Relaxed structures from a DFT study of the aqueous cleavage of the Si-N bond of Si(CH3)(OH)2-NHSiH3 (a cluster model of SiCN) by HF; 3 further explicit waters

They can include metastable forms and fragments. Learned potentials proposed many of the starting structures.

The reactants' complex (1 C, 1 F, 16 H, 1 N, 5 O and 2 Si atoms, singlet), relaxed in B3LYP-D4 in a continuum of water:
26
pbc="F F F"
C -0.32 -3.179 0.535
Si -0.286 -1.349 0.43
O 0.985 -0.729 1.231
O -1.731 -0.705 0.757
N 0.078 -0.879 -1.335
Si 1.783 -1.112 -1.955
F -2.219 1.737 0.532
O -0.344 1.877 -1.226
O 1.349 1.883 1.035
O -0.825 2.663 2.528
H -0.557 -3.49 1.565
H -1.092 -3.59 -0.135
H 0.653 -3.612 0.258
H 1.158 0.262 1.204
H -1.94 0.29 0.682
H -0.147 0.151 -1.429
H 1.699 -1.046 -3.427
H 2.238 -2.432 -1.483
H 2.573 -0.004 -1.391
H -0.593 -1.353 -1.958
H -1.138 1.94 -0.619
H -0.536 2.429 -1.999
H 0.661 2.243 1.648
H 0.953 2.024 0.149
H -0.973 3.616 2.612
H -1.427 2.364 1.791

The products' complex (1 C, 1 F, 16 H, 1 N, 5 O and 2 Si atoms, singlet), relaxed in B3LYP-D4 in a continuum of water:
26
pbc="F F F"
C -0.683 2.595 2.244
Si 0.189 1.085 1.666
O -0.798 -0.129 1.189
O 1.275 1.476 0.521
N -1.451 -0.323 -1.411
Si -1.132 1.113 -2.358
F 0.974 0.439 2.941
O 0.719 -2.505 -1.273
O -0.096 -2.786 1.328
O 2.433 -0.403 -0.967
H -1.371 2.356 3.071
H -1.272 3.028 1.42
H 0.033 3.355 2.594
H -1.068 -0.168 0.205
H 1.711 0.76 -0.023
H -0.876 -1.138 -1.653
H 0.333 1.212 -2.539
H -1.637 2.289 -1.61
H -1.787 1.094 -3.693
H -2.43 -0.621 -1.39
H 1.102 -3.319 -1.634
H 0.456 -2.722 -0.343
H 0.638 -2.914 1.947
H -0.337 -1.833 1.408
H 1.845 -1.192 -1.096
H 3.231 -0.751 -0.541

An intermediate (1 C, 1 F, 16 H, 1 N, 5 O and 2 Si atoms, singlet), relaxed in B3LYP-D4 in a continuum of water:
26
pbc="F F F"
C 0.753 -1.634 1.756
Si 0.592 0.184 1.359
O -0.285 0.64 0.01
O 1.623 1.279 2.1
N 2.156 -0.008 -0.008
Si 2.351 1.333 -1.183
F -0.693 0.52 2.442
O -2.926 1.301 0.084
O -0.774 -1.205 -1.956
O -3.468 -0.702 -1.719
H 1.789 -1.886 2.038
H 0.088 -1.938 2.577
H 0.502 -2.239 0.869
H -1.226 0.913 0.16
H 1.229 1.714 2.871
H 2.017 -0.891 -0.513
H 1.967 2.608 -0.547
H 3.778 1.392 -1.582
H 1.515 1.033 -2.361
H -3.384 1.1 0.914
H -3.223 0.602 -0.551
H 3.011 -0.148 0.542
H -0.543 -2.072 -1.588
H -0.519 -0.557 -1.254
H -2.523 -0.946 -1.886
H -3.807 -0.396 -2.573
